Relaxed structures from a DFT study of an N vacancy near the interface of Si3N4 on the polar faces of Al0.25Ga0.75N

They can include metastable forms and reference structures, such as a clean host or a free molecule. Learned potentials proposed many of the starting structures, and made any amorphous part.

A periodic cell (Al20Ga55H21N145Si50, charge +2, net moment 1 μB), relaxed in HSE06:
291
Lattice="11.4786 0 0 -0.4415 11.4701 0 -0.3003 -0.2072 23.7841" pbc="T T T"
H 7.421 10.23 0.006
N 10.254 1.225 0.433
N 9.242 4.369 0.597
N 0.124 6.612 0.571
N 6.165 5.004 0.725
N 4.347 11.048 0.746
N 7.04 1.953 0.754
N 3.888 2.685 0.839
N 10.617 9.673 0.834
N 1.683 0.393 0.948
N 0.816 3.512 0.915
N 3.154 5.781 0.909
N 8.361 7.346 0.947
N 5.3 8.024 0.905
N 2.174 8.878 0.858
N 7.528 10.395 0.994
Ga 8.772 2.475 1.249
Al 9.298 10.957 1.332
Ga 6.583 0.246 1.4
Ga 3.41 0.865 1.449
Al 0.464 1.646 1.39
Ga 5.746 3.166 1.391
Ga 10.995 4.869 1.417
Ga 7.889 5.539 1.442
Al 4.818 6.249 1.439
Ga 1.872 7.034 1.42
Ga 10.197 7.854 1.371
Al 0.898 10.172 1.45
Ga 2.685 4.086 1.51
Ga 3.954 9.311 1.503
Ga 7.03 8.614 1.57
N 8.834 2.505 3.235
N 9.272 10.931 3.232
N 6.569 0.191 3.346
N 0.4 1.739 3.283
N 5.708 3.307 3.34
N 10.998 4.836 3.312
N 10.148 7.832 3.305
N 0.906 10.063 3.342
N 3.535 0.939 3.384
N 2.627 4.047 3.426
N 7.873 5.525 3.353
N 4.867 6.311 3.358
N 1.786 7.093 3.386
N 3.942 9.307 3.42
N 6.99 8.599 3.462
Ga 1.733 0.432 3.944
Ga 7.036 1.995 3.931
Ga 10.137 1.232 3.955
Ga 3.954 2.736 4.003
Ga 0.846 3.508 3.979
Ga 9.241 4.27 3.968
Al 6.129 5.04 3.974
Al 3.092 5.818 3.961
Ga 0.012 6.596 4.011
Ga 8.371 7.325 3.989
Al 5.255 8.062 4.022
Al 2.185 8.843 4.015
Ga 10.591 9.643 3.95
Ga 7.491 10.426 3.978
Ga 4.39 11.129 4.041
N 1.726 0.454 5.901
N 10.126 1.222 5.895
N 7.018 1.951 5.894
N 3.929 2.742 5.933
N 0.807 3.538 5.922
N 9.282 4.291 5.904
N 6.139 5.035 5.854
N 3.035 5.836 5.866
N 0.002 6.551 5.948
N 8.366 7.35 5.915
N 5.223 8.118 5.895
N 2.196 8.844 5.906
N 10.566 9.646 5.889
N 7.452 10.449 5.92
N 4.401 11.121 5.984
Al 6.576 0.207 6.538
Ga 8.789 2.491 6.521
Ga 5.7 3.254 6.541
Ga 2.602 4.042 6.537
Al 11.014 4.794 6.533
Ga 7.901 5.55 6.508
Ga 4.809 6.313 6.532
Al 1.755 7.088 6.508
Ga 10.143 7.867 6.542
Ga 7.004 8.637 6.51
Al 3.926 9.356 6.532
Ga 3.486 0.958 6.574
Ga 0.415 1.731 6.566
Ga 0.863 10.139 6.562
Ga 9.238 10.91 6.551
N 6.553 0.219 8.437
N 11.013 4.788 8.423
N 7.845 5.553 8.439
N 1.749 7.092 8.392
N 3.942 9.326 8.418
N 3.442 1.003 8.53
N 0.436 1.698 8.53
N 8.774 2.501 8.456
N 5.649 3.287 8.494
N 2.631 4.006 8.491
N 4.846 6.314 8.484
N 10.126 7.908 8.477
N 6.963 8.625 8.451
N 0.867 10.189 8.528
N 9.228 10.912 8.496
Ga 9.218 4.311 9.028
Ga -0.017 6.602 9.029
Ga 8.333 7.362 9.019
Al 5.24 8.087 9.039
Ga 10.106 1.234 9.106
Ga 6.995 2.003 9.093
Al 3.916 2.76 9.114
Ga 0.863 3.513 9.136
Al 6.122 5.034 9.061
Ga 3.042 5.812 9.104
Ga 2.174 8.855 9.118
Ga 7.44 10.409 9.084
Ga 4.324 11.132 9.062
Al 1.736 0.453 9.173
Ga 10.578 9.692 9.191
N 8.353 7.394 10.928
N 5.216 8.085 10.929
N 10.076 1.298 11.045
N 3.909 2.775 11.018
N 9.205 4.32 10.95
N 6.132 5.011 10.956
N -0.005 6.645 10.951
N 7.425 10.422 11.047
N 4.259 11.051 10.999
N 1.697 0.457 11.099
N 7.038 1.996 11.062
N 0.827 3.497 11.132
N 2.975 5.842 11.053
N 2.185 8.807 11.088
N 10.563 9.759 11.21
Ga 10.98 4.869 11.514
Ga 6.456 0.186 11.568
Al 0.357 1.71 11.648
Al 8.792 2.581 11.558
Ga 5.672 3.247 11.643
Ga 7.869 5.63 11.566
Ga 4.789 6.273 11.58
Ga 10.114 7.903 11.598
Ga 6.986 8.605 11.561
Al 3.932 9.271 11.603
Ga 3.483 0.975 11.706
Al 1.678 7.072 11.682
Ga 9.131 11.032 11.732
Ga 2.602 4.062 11.794
Ga 0.947 10.121 11.86
H 0.235 1.501 13.228
H 3.727 1.173 13.306
N 6.024 0.073 13.391
N 8.948 2.944 13.361
N 10.801 5.201 13.445
N 8.079 5.778 13.482
N 4.994 6.107 13.495
N 10.005 7.81 13.493
N 6.976 8.282 13.453
N 1.394 7.152 13.563
N 4.056 8.694 13.57
N 2.901 4.306 13.687
N 8.97 0.024 13.786
N 5.515 3.18 13.766
N 1.571 9.832 13.823
H -0.025 4.523 13.861
Si 9.153 4.565 13.881
H 4.258 9.633 13.948
H 6.479 3.428 14.007
Si 8.403 7.417 13.978
Si 5.489 7.62 14.048
Si -0.212 6.831 14.118
H 0.447 2.626 14.29
Si 4.491 4.675 14.258
Si 2.382 8.347 14.311
H 9.24 10.979 14.343
Si 5.525 1.393 14.428
Si 6.89 11.263 14.428
Si 8.795 1.736 14.543
N 0.52 3.37 14.998
N 7.205 1.437 15.111
Si 2.117 3.93 15.142
Si 0.881 10.596 15.11
N 1.475 0.799 15.391
N 9.193 4.306 15.548
N 10.653 10.607 15.558
N 8.474 7.918 15.673
N 6.502 10.245 15.701
N 4.591 0.508 15.78
N 10.049 1.801 15.76
N 3.265 2.764 15.756
N 5.715 7.687 15.768
N -0.415 6.768 15.892
Si 10.578 3.412 15.966
N 4.571 4.855 16.015
N 2.802 8.023 16.02
Si -0.144 0.776 16.128
H 9.134 5.15 16.093
Si 2.945 1.199 16.185
Si 7.053 8.704 16.185
N 1.84 5.254 16.305
H 7.063 5.604 16.683
Si 9.778 7.59 16.725
Si 4.375 7.94 16.724
N 1.296 10.031 16.748
Si 5.228 10.907 16.731
H 6.261 2.149 16.924
Si 4.362 3.373 16.918
Si 0.37 5.676 17.047
Si 3.324 5.437 17.123
Si -0.35 10.175 17.167
Si 2.511 9.157 17.438
N 4.246 9.587 17.37
N 10.934 4.135 17.461
N 5.538 2.393 17.607
N 2.483 1.408 17.84
N 10.355 8.852 17.825
N -0.15 0.299 17.864
N 9.281 6.403 17.867
N 7.226 9.03 17.864
N 6.844 0.227 17.985
Si 7.699 5.763 17.988
N 4.049 6.724 17.98
H 1.955 0.64 18.227
N 3.304 4.05 18.157
N 0.457 6.477 18.626
H 8.561 1.868 18.687
Si 9.684 3.776 18.658
Si 7.44 10.536 18.669
N 7.999 4.264 18.781
Si 2.429 2.779 18.873
Si 5.857 1.29 18.964
N 9.499 2.104 18.999
N 6.767 6.695 19.058
N 2.014 8.8 19.138
Si 10.312 6.381 19.238
Si 10.408 0.674 19.291
Si 6.554 8.342 19.275
Si 5.066 6.458 19.398
N 9.031 10.688 19.367
Si 10.07 9.263 19.477
N 4.918 -0.022 19.749
Si 1.57 7.189 19.777
N 0.899 2.821 19.863
N 10.254 4.805 19.943
N 5.365 4.851 20.019
N 5.018 8.11 20.034
N 3.518 2.37 20.133
Si 6.987 4.019 20.142
N 9.617 7.714 20.125
N 6.729 9.873 20.094
N 6.242 2.46 20.215
N 2.099 0.222 20.386
Si 1.706 9.976 20.424
N -0.066 9.743 20.506
Si 3.713 0.74 20.637
Si 4.758 3.362 20.614
Si 4.787 9.785 20.599
Si -0.08 3.926 20.758
Si 1.109 1.453 21.001
H -0.432 10.54 21.04
N 10.98 0.797 21.075
N 0.681 7.287 21.407
H 0.254 8.221 21.398
N 3.153 9.846 21.492
Si 8.949 7.534 21.637
Si 7.224 10.183 21.718
N 7.417 4.357 21.881
N 8.361 0.316 22.041
N 0.642 4.751 22.107
N 10.283 3.056 22.191
N 8.145 8.807 22.227
N 5.54 10.18 22.188
N 4.078 0.91 22.307
N 4.535 3.639 22.291
N 9.606 6.106 22.33
Si 9.845 1.183 22.379
N 1.709 2.244 22.438
H 5.527 6.121 22.35
H 7.593 0.836 22.484
Si 8.976 4.442 22.639
Si -0.075 6.229 22.572
Si 5.811 4.729 22.757
Si 4.053 10.801 22.782
Si 3.478 2.381 22.907
Si 0.523 3.316 23.029
H 1.945 8.658 23.624
H 10.33 9.48 23.598
H 7.943 7.275 23.733
H 5.028 7.878 23.671

A periodic cell (Al20Ga55H21N145Si50, charge +1), relaxed in HSE06:
291
Lattice="11.4786 0 0 -0.4415 11.4701 0 -0.3003 -0.2072 23.7841" pbc="T T T"
H 7.327 10.275 -0.002
N 10.232 1.231 0.431
N 0.084 6.621 0.532
N 9.218 4.378 0.59
N 6.129 5.015 0.748
N 7.015 1.966 0.768
N 3.865 2.702 0.835
N 2.15 8.888 0.843
N 10.59 9.681 0.812
N 4.325 11.066 0.751
N 0.789 3.513 0.915
N 3.127 5.791 0.924
N 8.34 7.362 0.904
N 5.271 8.035 0.904
N 1.66 0.404 0.954
N 7.498 10.409 0.983
Ga 8.754 2.489 1.231
Ga 10.171 7.86 1.331
Al 9.273 10.962 1.305
Ga 6.559 0.259 1.405
Ga 3.389 0.88 1.437
Al 0.435 1.653 1.386
Ga 5.721 3.179 1.391
Ga 10.969 4.885 1.392
Ga 7.87 5.559 1.417
Al 4.791 6.262 1.443
Ga 1.829 7.042 1.385
Al 0.867 10.178 1.425
Ga 2.654 4.092 1.502
Ga 7.015 8.619 1.539
Ga 3.928 9.324 1.49
N 8.815 2.512 3.23
N 9.249 10.936 3.217
N 0.377 1.744 3.282
N 5.686 3.313 3.345
N 10.978 4.843 3.298
N 7.854 5.536 3.338
N 10.126 7.837 3.284
N 0.883 10.067 3.328
N 6.548 0.198 3.352
N 3.515 0.947 3.38
N 2.604 4.051 3.424
N 4.845 6.32 3.361
N 1.76 7.101 3.369
N 6.971 8.604 3.442
N 3.92 9.315 3.413
Ga 1.711 0.435 3.928
Ga 10.113 1.235 3.943
Ga 7.018 2.003 3.923
Al 3.067 5.826 3.944
Ga 10.567 9.644 3.929
Ga 3.932 2.742 3.998
Ga 0.822 3.516 3.966
Ga 9.221 4.279 3.951
Al 6.112 5.048 3.964
Ga -0.012 6.604 3.993
Ga 8.353 7.333 3.97
Al 5.237 8.072 4.01
Al 2.162 8.847 3.999
Ga 7.472 10.428 3.963
Ga 4.368 11.135 4.033
N 6.124 5.039 5.849
N 1.709 0.456 5.893
N 10.108 1.224 5.89
N 7.003 1.953 5.891
N 3.912 2.745 5.932
N 0.789 3.541 5.916
N 9.265 4.295 5.895
N 3.016 5.84 5.857
N -0.016 6.555 5.937
N 8.35 7.353 5.904
N 5.208 8.123 5.887
N 2.179 8.847 5.897
N 10.549 9.648 5.876
N 7.437 10.45 5.911
N 4.384 11.124 5.98
Al 6.562 0.208 6.529
Ga 8.773 2.494 6.514
Ga 5.685 3.256 6.534
Ga 2.584 4.046 6.527
Al 10.996 4.798 6.524
Ga 7.887 5.554 6.498
Ga 4.793 6.316 6.519
Al 1.736 7.091 6.497
Ga 10.126 7.87 6.531
Ga 6.99 8.639 6.502
Al 3.91 9.359 6.524
Ga 9.223 10.911 6.543
Ga 3.469 0.959 6.567
Ga 0.398 1.734 6.556
Ga 0.845 10.141 6.55
N 6.544 0.215 8.431
N 10.999 4.789 8.417
N 7.834 5.553 8.433
N 1.734 7.093 8.384
N 6.953 8.623 8.445
N 3.931 9.325 8.413
N 3.431 1 8.525
N 0.423 1.699 8.524
N 8.762 2.501 8.453
N 5.639 3.284 8.489
N 2.618 4.006 8.484
N 4.835 6.312 8.475
N 10.114 7.908 8.47
N 0.853 10.188 8.52
N 9.217 10.911 8.492
Ga 9.206 4.31 9.027
Ga -0.032 6.602 9.027
Ga 8.323 7.361 9.017
Al 5.231 8.085 9.032
Ga 10.093 1.233 9.104
Ga 6.984 1.997 9.093
Al 3.905 2.757 9.105
Ga 0.849 3.513 9.131
Al 6.112 5.032 9.055
Ga 3.029 5.813 9.095
Ga 2.161 8.855 9.111
Ga 7.43 10.407 9.083
Ga 4.317 11.131 9.061
Al 1.724 0.452 9.165
Ga 10.565 9.69 9.191
N 8.349 7.388 10.926
N 5.214 8.08 10.922
N 10.066 1.295 11.045
N 3.903 2.768 11.007
N 9.195 4.317 10.95
N 6.126 5.003 10.951
N 2.965 5.841 11.043
N -0.017 6.643 10.95
N 7.423 10.414 11.046
N 4.26 11.047 11
N 1.688 0.454 11.088
N 7.031 1.982 11.065
N 0.817 3.496 11.127
N 2.177 8.807 11.08
N 10.555 9.754 11.211
Ga 10.968 4.868 11.522
Ga 6.455 0.17 11.591
Al 0.35 1.706 11.641
Al 8.783 2.579 11.564
Ga 5.666 3.235 11.641
Ga 7.86 5.627 11.571
Ga 4.781 6.268 11.572
Ga 10.104 7.899 11.615
Ga 6.984 8.597 11.566
Al 3.927 9.264 11.597
Ga 3.476 0.968 11.701
Al 1.667 7.072 11.678
Ga 9.125 11.028 11.743
Ga 2.6 4.057 11.783
Ga 0.94 10.121 11.862
H 0.228 1.493 13.219
H 3.717 1.141 13.293
N 6.049 0.021 13.422
N 8.928 2.945 13.368
N 10.787 5.202 13.453
N 8.068 5.78 13.485
N 4.994 6.1 13.48
N 9.997 7.81 13.514
N 6.977 8.282 13.457
N 1.385 7.161 13.553
N 4.052 8.693 13.55
N 2.921 4.279 13.667
N 8.984 0.006 13.793
N 5.532 3.151 13.759
N 1.562 9.846 13.814
H -0.037 4.523 13.867
Si 9.134 4.568 13.899
H 4.262 9.629 13.93
H 6.5 3.399 13.99
Si 8.395 7.414 14.009
Si 5.484 7.617 14.04
Si -0.212 6.831 14.134
Si 4.51 4.658 14.247
H 0.427 2.626 14.284
Si 2.374 8.362 14.3
H 9.274 10.981 14.347
Si 5.556 1.358 14.448
Si 8.798 1.724 14.545
Si 6.917 11.207 14.473
N 0.515 3.374 14.984
N 7.22 1.401 15.13
Si 2.127 3.905 15.117
Si 0.891 10.614 15.114
N 1.49 0.819 15.386
N 9.165 4.312 15.566
N 10.664 10.633 15.552
N 10.057 1.816 15.742
N 8.47 7.867 15.723
N 4.613 0.495 15.786
N 3.291 2.762 15.751
N 5.692 7.672 15.753
N 6.565 10.203 15.78
N -0.386 6.768 15.908
Si 10.569 3.431 15.967
N 4.611 4.851 15.998
N 2.789 8.067 15.989
Si -0.134 0.803 16.123
Si 2.967 1.198 16.186
H 9.038 5.125 16.151
N 1.87 5.24 16.244
Si 7.038 8.622 16.274
Si 4.358 7.965 16.708
Si 9.815 7.59 16.758
N 1.304 10.071 16.762
Si 5.248 10.895 16.765
H 6.297 2.137 16.896
Si 4.395 3.377 16.912
Si 0.436 5.669 17.045
Si 3.346 5.441 17.07
Si -0.35 10.212 17.169
Si 2.506 9.169 17.448
N 4.24 9.595 17.368
N 10.951 4.141 17.453
N 5.577 2.388 17.579
H 6.782 6.31 17.616
N 2.506 1.417 17.836
N 10.388 8.879 17.82
N -0.172 0.34 17.857
N 3.999 6.762 17.921
N 6.846 0.176 18.012
N 9.42 6.43 17.954
N 7.135 8.838 17.984
N 3.316 4.066 18.135
H 2.01 0.642 18.249
Si 7.876 6.071 18.566
N 0.687 6.432 18.625
Si 9.688 3.847 18.672
Si 7.404 10.428 18.693
Si 2.429 2.794 18.862
N 8.016 4.397 18.907
Si 5.885 1.324 18.963
N 9.492 2.165 19.034
N 2.079 8.803 19.15
Si 10.358 0.68 19.276
H 8.516 2.041 19.279
Si 10.559 6.438 19.277
N 9.018 10.652 19.349
Si 6.565 8.218 19.535
Si 10.163 9.267 19.509
Si 4.225 6.54 19.655
N 4.948 0.039 19.773
N 0.913 2.816 19.849
Si 1.815 7.137 19.822
N 10.365 4.848 19.913
N 5.267 5.033 20.035
N 4.955 8.08 20.049
N 3.51 2.428 20.136
N 7.509 6.896 20.066
N 6.665 9.856 20.135
N 6.201 2.585 20.173
Si 6.915 4.162 20.19
N 9.952 7.739 20.195
N 2.144 0.253 20.377
Si 1.753 10.001 20.414
N 0.015 9.812 20.496
Si 3.737 0.807 20.644
Si 4.71 3.481 20.588
Si 4.814 9.829 20.612
Si -0.064 3.908 20.756
Si 1.107 1.45 20.983
H -0.359 10.591 21.044
N 10.975 0.798 21.058
Si 8.703 7.406 21.306
H 0.362 8.145 21.312
N 0.828 7.235 21.398
N 3.181 9.865 21.496
Si 7.27 10.138 21.739
N 7.346 4.373 21.933
N 8.362 0.319 22.013
N 0.627 4.738 22.116
N 8.204 8.782 22.133
N 10.258 3.045 22.183
N 9.555 6.088 22.238
N 5.556 10.197 22.222
N 4.09 0.944 22.317
N 4.484 3.691 22.284
H 7.58 0.835 22.43
Si 9.839 1.19 22.363
N 1.686 2.239 22.436
H 5.482 6.165 22.408
Si -0.132 6.233 22.503
Si 8.941 4.48 22.625
Si 5.766 4.764 22.779
Si 4.066 10.827 22.782
Si 3.457 2.409 22.897
Si 0.491 3.308 23.025
H 1.92 8.665 23.608
H 10.255 9.455 23.574
H 7.986 7.318 23.681
H 4.998 7.88 23.669

A periodic cell (Al20Ga55H21N145Si50, net moment 1 μB), relaxed in HSE06:
291
Lattice="11.4786 0 0 -0.4415 11.4701 0 -0.3003 -0.2072 23.7841" pbc="T T T"
H 7.321 10.248 0.029
N 10.194 1.125 0.523
N 0.004 6.563 0.623
N 9.185 4.346 0.729
N 6.988 1.937 0.811
N 3.826 2.672 0.838
N 6.105 4.992 0.763
N 4.288 11.033 0.756
N 0.739 3.432 0.92
N 5.23 7.996 0.906
N 2.106 8.844 0.853
N 10.55 9.622 0.853
N 1.626 0.361 0.98
N 3.086 5.752 0.959
N 8.296 7.326 0.95
N 7.459 10.369 1.02
Ga 8.742 2.437 1.27
Al 9.239 10.909 1.35
Ga 6.526 0.227 1.414
Ga 3.352 0.85 1.44
Al 0.39 1.601 1.419
Ga 5.683 3.149 1.401
Al 4.754 6.221 1.447
Ga 1.778 6.998 1.395
Ga 10.123 7.809 1.383
Al 0.827 10.135 1.439
Ga 2.572 4.041 1.48
Ga 10.949 4.805 1.456
Ga 7.842 5.527 1.467
Ga 3.886 9.288 1.488
Ga 6.971 8.582 1.554
N 0.349 1.706 3.318
N 8.784 2.475 3.275
N 10.09 7.804 3.33
N 0.851 10.034 3.345
N 9.215 10.896 3.259
N 6.516 0.169 3.367
N 3.486 0.921 3.387
N 5.654 3.289 3.358
N 2.568 4.018 3.421
N 10.957 4.802 3.357
N 7.819 5.509 3.386
N 4.816 6.292 3.37
N 1.726 7.073 3.385
N 3.887 9.287 3.415
N 6.934 8.576 3.46
Ga 1.685 0.403 3.935
Ga 6.986 1.977 3.931
Al 3.035 5.793 3.932
Ga 10.083 1.201 3.966
Ga 3.899 2.72 3.996
Ga 0.799 3.478 3.99
Ga 9.191 4.247 3.976
Al 6.079 5.023 3.981
Ga -0.04 6.571 4.014
Ga 8.316 7.307 3.995
Al 5.202 8.044 4.016
Al 2.132 8.817 4.004
Ga 10.537 9.612 3.951
Ga 7.437 10.399 3.976
Ga 4.337 11.109 4.035
N 1.689 0.439 5.902
N 10.085 1.207 5.912
N 6.976 1.939 5.903
N 3.888 2.73 5.934
N 0.769 3.522 5.937
N 9.241 4.279 5.92
N 6.096 5.021 5.864
N 2.991 5.82 5.855
N 8.323 7.339 5.925
N 5.181 8.107 5.894
N 2.157 8.83 5.903
N 10.526 9.632 5.895
N 7.41 10.435 5.925
N -0.039 6.537 5.957
N 4.36 11.109 5.984
Al 6.537 0.197 6.532
Ga 8.748 2.478 6.522
Ga 5.658 3.24 6.539
Ga 2.563 4.03 6.532
Al 10.975 4.78 6.533
Ga 7.861 5.538 6.506
Ga 4.764 6.299 6.519
Al 1.715 7.072 6.495
Ga 10.103 7.854 6.537
Ga 6.964 8.626 6.506
Al 3.886 9.347 6.522
Ga 9.199 10.897 6.55
Ga 3.447 0.947 6.567
Ga 0.377 1.718 6.564
Ga 0.823 10.126 6.552
N 6.527 0.217 8.434
N 10.984 4.783 8.425
N 7.815 5.548 8.438
N 1.718 7.085 8.381
N 6.938 8.623 8.447
N 3.915 9.325 8.41
N 3.416 1.002 8.524
N 0.406 1.701 8.527
N 8.745 2.498 8.46
N 5.62 3.281 8.495
N 2.604 4.002 8.49
N 4.816 6.307 8.474
N 10.097 7.905 8.471
N 0.835 10.187 8.517
N 9.2 10.911 8.495
Ga 9.19 4.307 9.029
Ga -0.05 6.598 9.021
Ga 8.308 7.356 9.012
Al 5.216 8.082 9.018
Ga 10.079 1.234 9.106
Ga 6.969 2.001 9.095
Al 3.888 2.758 9.115
Ga 0.837 3.514 9.139
Al 6.096 5.03 9.055
Ga 3.012 5.809 9.095
Ga 2.143 8.852 9.093
Ga 7.415 10.41 9.079
Ga 4.301 11.135 9.056
Al 1.707 0.456 9.155
Ga 10.546 9.688 9.184
N 9.188 4.328 10.949
N 6.116 5.013 10.947
N -0.034 6.651 10.94
N 8.342 7.391 10.917
N 5.208 8.086 10.899
N 10.061 1.312 11.043
N 3.892 2.783 11.018
N 2.951 5.852 11.042
N 7.418 10.431 11.039
N 4.255 11.063 10.992
N 1.671 0.474 11.062
N 7.027 2.004 11.065
N 0.815 3.513 11.137
N 2.164 8.817 11.051
N 10.538 9.763 11.194
Ga 10.959 4.879 11.526
Ga 6.981 8.609 11.535
Ga 6.451 0.189 11.577
Al 0.345 1.723 11.641
Al 8.781 2.595 11.57
Ga 5.657 3.251 11.642
Ga 7.852 5.633 11.572
Ga 4.769 6.279 11.556
Ga 10.093 7.91 11.609
Al 3.918 9.278 11.55
Ga 3.455 0.975 11.705
Al 1.648 7.088 11.655
Ga 9.123 11.046 11.742
Ga 2.597 4.076 11.811
Ga 0.921 10.145 11.815
H 0.236 1.523 13.221
H 3.64 1.132 13.278
N 6.102 0.106 13.414
N 8.954 2.977 13.369
N 6.982 8.304 13.418
N 10.789 5.229 13.451
N 8.062 5.786 13.484
N 4.995 6.136 13.459
N 1.355 7.217 13.519
N 9.979 7.83 13.507
N 4.049 8.749 13.473
N 2.936 4.339 13.696
N 1.525 9.929 13.722
N 9.035 0.055 13.769
N 5.564 3.204 13.772
H -0.029 4.56 13.878
Si 9.147 4.595 13.918
H 4.261 9.68 13.864
H 6.534 3.478 13.964
Si 8.38 7.425 13.997
Si 5.481 7.661 13.982
Si -0.227 6.86 14.135
Si 2.342 8.451 14.201
H 0.475 2.703 14.323
Si 4.529 4.715 14.274
H 9.328 11.035 14.341
Si 6.979 11.249 14.443
Si 5.652 1.435 14.462
Si 8.863 1.766 14.554
N 0.548 3.457 15.014
Si 0.849 10.702 15.023
N 7.291 1.433 15.153
Si 2.158 3.99 15.168
N 1.519 0.89 15.37
N 10.631 10.725 15.483
N 9.185 4.342 15.584
N 4.689 0.602 15.749
N 5.684 7.701 15.687
N 8.441 7.845 15.71
N 6.646 10.225 15.733
N 10.102 1.878 15.767
N 3.348 2.851 15.776
N 2.771 8.22 15.85
N -0.416 6.764 15.903
Si 10.604 3.497 16.012
N 4.665 4.936 16.035
Si 3.017 1.274 16.149
Si -0.099 0.855 16.153
H 8.995 5.117 16.202
N 1.923 5.32 16.304
Si 7.027 8.624 16.259
Si 4.32 8.062 16.551
N 1.228 10.104 16.626
Si 5.34 10.965 16.684
Si 9.758 7.538 16.768
H 6.37 2.184 16.941
Si 4.479 3.445 16.942
Si 3.4 5.51 17.145
Si 0.456 5.743 17.073
Si -0.406 10.2 17.086
Si 2.552 9.386 17.242
N 4.279 9.705 17.156
N 11.025 4.19 17.486
N 5.645 2.416 17.625
H 6.726 6.058 17.691
N -0.155 0.3 17.848
N 2.581 1.442 17.802
N 3.888 6.978 17.848
N 10.33 8.874 17.759
N 6.904 0.148 17.989
N 9.318 6.412 17.982
N 7.07 8.807 17.974
H 2.039 0.694 18.21
N 3.43 4.126 18.173
H 8.764 1.973 18.42
N 0.593 6.624 18.584
Si 7.813 5.929 18.672
Si 7.423 10.374 18.708
Si 9.937 3.813 18.846
Si 2.603 2.801 18.862
Si 5.944 1.25 18.953
N 9.595 2.121 18.989
N 2.373 9.123 18.95
N 8.261 4.322 19.096
Si 10.386 0.633 19.297
Si 10.492 6.433 19.269
Si 3.385 7.724 19.324
N 9.039 10.61 19.342
Si 6.466 8.185 19.523
Si 10.163 9.219 19.466
N 4.96 0.006 19.743
N 1.139 2.915 19.835
N 5.71 4.629 19.991
N 10.635 4.86 19.992
N 4.828 8.295 19.989
N 3.719 2.363 20.069
Si 1.603 6.477 20.114
N 7.404 6.88 20.103
N 9.884 7.726 20.216
N 6.703 9.82 20.16
N 2.128 0.313 20.325
N 6.42 2.301 20.255
Si 7.22 3.831 20.342
Si 1.792 10.066 20.3
N 0.079 9.764 20.367
Si 3.742 0.76 20.636
Si 0.737 4.447 20.551
Si 4.852 9.939 20.611
Si 4.949 3.269 20.677
Si 1.095 1.52 20.938
N 10.979 0.827 21.039
H -0.291 10.521 20.955
Si 8.634 7.351 21.334
H 0.376 8.085 21.378
N 3.159 9.92 21.461
N 0.714 7.139 21.55
Si 7.272 10.084 21.776
N 8.378 0.239 22.059
N 7.409 4.127 22.077
N 8.156 8.71 22.206
N 5.543 10.22 22.234
N 4.058 0.926 22.317
N 4.541 3.604 22.303
N 0.574 4.694 22.283
H 5.594 6.024 22.283
N 9.461 5.991 22.289
H 7.578 0.782 22.397
Si 9.812 1.161 22.419
N 1.645 2.236 22.425
N 10.087 2.913 22.446
Si -0.268 6.149 22.613
Si 8.977 4.316 22.744
Si 5.834 4.659 22.799
Si 4.03 10.811 22.788
Si 3.404 2.383 22.899
Si 0.318 3.214 22.994
H 1.862 8.62 23.617
H 10.191 9.391 23.616
H 7.961 7.269 23.723
H 4.967 7.84 23.671
